Relaxed surfaces of BaNaScWO6 (F-43m)

Miller indices refer to the conventional cell with roughly a = 8.0 Å. A slab's termination, or an adsorbate's site, needn't be the most stable one. Unless it was free, the lattice is the bulk crystal's, which may come from another functional.

A (100) slab (6 Ba, 6 Na, 36 O, 6 Sc and 6 W atoms), relaxed in r2SCAN:
60
Lattice="8.0523 0 0 0 8.0523 0 0 0 27.8784" pbc="T T F"
O 6.041 1.82 8.013
O 2.011 6.232 8.013
Ba 0 0 8.083
Na 4.026 0 8.514
O 2.029 0.058 9.759
O 7.992 1.956 9.849
W 5.999 2.101 9.787
W 2.053 5.951 9.787
O 0.06 6.096 9.849
O 6.023 7.995 9.759
O 4.108 1.962 9.926
O 6.044 3.934 9.929
O 2.008 4.118 9.929
O 3.944 6.09 9.926
Sc 2.012 2.027 10.069
Sc 6.04 6.026 10.069
Na 0 0 11.741
O 6.103 1.885 11.794
O 1.949 6.167 11.794
Ba 4.026 0 11.925
Ba 0 4.026 11.9
O 1.998 1.961 12.02
Na 4.026 4.026 11.977
O 6.054 6.091 12.02
O 0.113 2.013 13.939
W 2.012 2.013 13.939
O 3.935 2.013 13.939
Sc 6.054 2.013 13.939
O 2.048 3.925 13.853
O 6.005 4.128 13.853
Sc 1.998 6.039 13.939
O 4.117 6.039 13.939
W 6.04 6.039 13.939
O 7.94 6.039 13.939
O 2.048 0.101 14.025
O 6.005 7.951 14.025
Na 4.026 0 15.901
O 1.998 2.065 15.858
O 6.054 5.988 15.858
Ba 0 0 15.979
Ba 4.026 4.026 15.953
O 6.103 2.141 16.084
Na 0 4.026 16.137
O 1.949 5.911 16.084
Sc 2.012 2 17.809
Sc 6.04 6.053 17.809
O 6.044 0.092 17.949
O 2.008 7.96 17.949
O 4.108 2.064 17.953
O 7.992 2.07 18.03
O 0.06 5.983 18.03
O 3.944 5.988 17.953
W 5.999 1.925 18.091
O 2.029 3.968 18.119
O 6.023 4.084 18.119
W 2.053 6.127 18.091
Na 4.026 4.026 19.365
Ba 0 4.026 19.795
O 6.041 2.206 19.865
O 2.011 5.847 19.865

A (100) slab (3 Ba, 3 Na, 18 O, 3 Sc and 3 W atoms), relaxed in r2SCAN with the first 10 atoms held:
30
Lattice="5.6938 0 0 0 5.6938 0 0 0 25.9556" pbc="T T F"
O 0 2.847 11.926
Ba 0 0 12.016
Na 2.847 2.847 12.016
O 2.847 0 12.107
W 2.847 0 14.029
O 1.487 1.36 14.029
O 4.207 1.36 14.029
Sc 0 2.847 14.029
O 1.487 4.334 14.029
O 4.207 4.334 14.029
O 2.847 0 7.897
Ba 2.847 2.847 7.923
O 0 2.847 8.055
Na 0 0 8.347
Sc 2.847 0 9.806
W 0 2.847 9.904
O 1.356 1.493 9.994
O 4.338 1.493 9.994
O 1.356 4.201 9.994
O 4.338 4.201 9.994
Na 0 0 16.005
Ba 2.847 2.847 16.047
O 2.847 0 16.079
O 0 2.847 16.144
W 0 2.847 17.944
Sc 2.847 0 18.047
O 1.337 1.526 18.176
O 4.356 1.526 18.176
O 1.337 4.168 18.176
O 4.356 4.168 18.176

A (210) slab (6 Ba, 6 Na, 36 O, 6 Sc and 6 W atoms), relaxed in r2SCAN with the first 30 atoms held:
60
Lattice="8.0523 0 0 -4.0261 9.0027 0 0 0 27.3824" pbc="T T F"
O 2.013 1.841 11.34
W -2.013 6.302 11.42
O -0.09 6.302 11.42
Sc 2.013 6.302 11.42
O 4.116 6.302 11.42
O 6.039 1.76 11.501
Na 0 3.601 12.321
Ba 4.026 3.601 12.321
O -2.013 8.022 12.28
O 2.013 8.183 12.361
O -2.013 5.442 13.14
O -0.09 0.9 13.221
Sc 2.013 0.9 13.221
O 4.116 0.9 13.221
W 6.039 0.9 13.221
O 2.013 5.361 13.302
O 6.039 2.62 14.081
Ba 0 7.202 14.121
Na 4.026 7.202 14.121
O 2.013 2.782 14.162
O 6.039 0.04 14.941
Sc -2.013 4.501 15.021
O 0.09 4.501 15.021
W 2.013 4.501 15.021
O 3.936 4.501 15.021
O -2.013 8.962 15.102
Ba 0 1.801 15.922
Na 4.026 1.801 15.922
O 2.013 6.221 15.881
O -2.013 6.383 15.962
O 2.04 3.798 8.055
O 2.036 1.016 8.82
Ba 0.26 5.599 8.792
Na 3.708 5.329 9.158
O -0.036 2.654 9.451
W 2.063 2.68 9.472
O 4.028 2.756 9.585
O 2.086 7.108 9.585
O -2.018 7.002 9.709
Sc 6.075 2.775 9.827
Ba 4.075 8.877 10.262
Na 3.585 0.015 10.496
O 1.93 4.376 10.62
O -1.979 4.521 10.596
Sc 2.054 8.164 16.676
O 1.984 3.741 16.839
O -0.036 8.008 16.821
O 4.069 8.079 16.82
W -1.931 8.071 16.899
O 6.095 3.784 17.108
Na -0.179 5.383 17.338
O 2.068 0.867 17.588
Ba 4.14 5.47 17.695
O 6.014 0.864 17.945
Sc 2.08 2.559 18.422
O -2.057 7.172 18.446
O 4.093 2.886 18.536
W 6.081 2.553 18.616
O -0.046 2.75 18.553
O 6.022 2.78 20.321

A (110) slab (4 Ba, 4 Na, 24 O, 4 Sc and 4 W atoms), relaxed in r2SCAN with the first 16 atoms held:
40
Lattice="5.6938 0 0 0 8.0523 0 0 0 27.06" pbc="T T F"
Ba 0 0 12.107
Sc 2.847 2.013 12.107
Na 0 4.026 12.107
O 2.847 4.116 12.107
W 2.847 6.039 12.107
O 2.847 7.962 12.107
O 1.487 6.039 13.466
O 4.207 6.039 13.466
O 1.36 2.013 13.594
O 4.334 2.013 13.594
Na 2.847 0 14.953
O 0 0.09 14.953
W 0 2.013 14.953
O 0 3.936 14.953
Ba 2.847 4.026 14.953
Sc 0 6.039 14.953
O 1.397 1.977 8.003
O 4.297 1.977 8.003
W 0 1.875 9.093
O 0 4.044 9.123
Ba 2.847 3.78 9.203
O 0 8.013 9.225
Na 2.847 0.491 9.335
Sc 0 5.967 9.483
O 1.355 2.018 10.663
O 4.339 2.018 10.663
O 1.518 6.019 10.695
O 4.176 6.019 10.695
O 1.329 1.993 16.365
O 4.364 1.993 16.365
O 1.492 6.044 16.397
O 4.202 6.044 16.397
Sc 2.847 1.94 17.577
Na 0 4.517 17.724
O 2.847 3.987 17.835
O 2.847 0.018 17.937
Ba 0 7.806 17.857
W 2.847 5.902 17.967
O 1.45 6.003 19.057
O 4.244 6.003 19.057

A (311) slab (5 Ba, 5 Na, 30 O, 5 Sc and 5 W atoms), relaxed in r2SCAN with the first 16 atoms held:
50
Lattice="5.6938 0 0 -2.8469 9.4421 0 0 0 27.9392" pbc="T T F"
W 0 3.433 12.176
Ba 0 0 12.783
O -1.36 4.663 12.756
O 1.36 4.663 12.756
O 0 9.404 12.865
Sc 2.847 6.009 13.39
O 0 2.614 13.915
Na 2.847 2.575 13.997
O -1.36 7.354 14.024
O 1.36 7.354 14.024
W 0 8.584 14.604
O 1.487 0.371 15.184
O 4.207 0.371 15.184
Ba 0 5.15 15.211
O 2.847 5.112 15.292
Sc 0 1.717 15.818
O -0.72 3.799 7.916
Ba -0.072 8.931 7.966
O 2.816 8.842 8.188
Sc -0.024 5.283 8.7
Na 0.024 1.86 8.903
O 1.709 6.414 8.927
O 2.622 1.633 9.111
O -1.344 6.71 9.135
W 2.801 7.785 9.696
Ba 2.951 4.13 10.049
O 1.294 8.763 10.369
O 0.072 4.325 10.499
O -1.583 8.954 10.497
Sc 2.782 0.892 10.883
Na -0.131 6.987 11.442
O 2.837 6.865 11.498
O 4.365 2.198 11.569
O 1.382 2.22 11.709
Na 2.846 7.508 15.978
O 1.47 3.034 16.456
O 4.23 3.029 16.529
O -0.019 7.802 16.459
W 2.853 4.303 17.128
Ba 2.843 0.97 17.57
O 1.449 5.527 17.647
O -1.43 5.475 17.698
O 0.006 0.941 18.047
Sc 0.002 6.831 18.128
Na 0.1 3.5 18.444
O 2.733 3.375 18.682
O -1.365 8.152 19.13
O 1.351 8.167 19.126
W 2.845 9.119 19.367
O 0 0.465 20.892
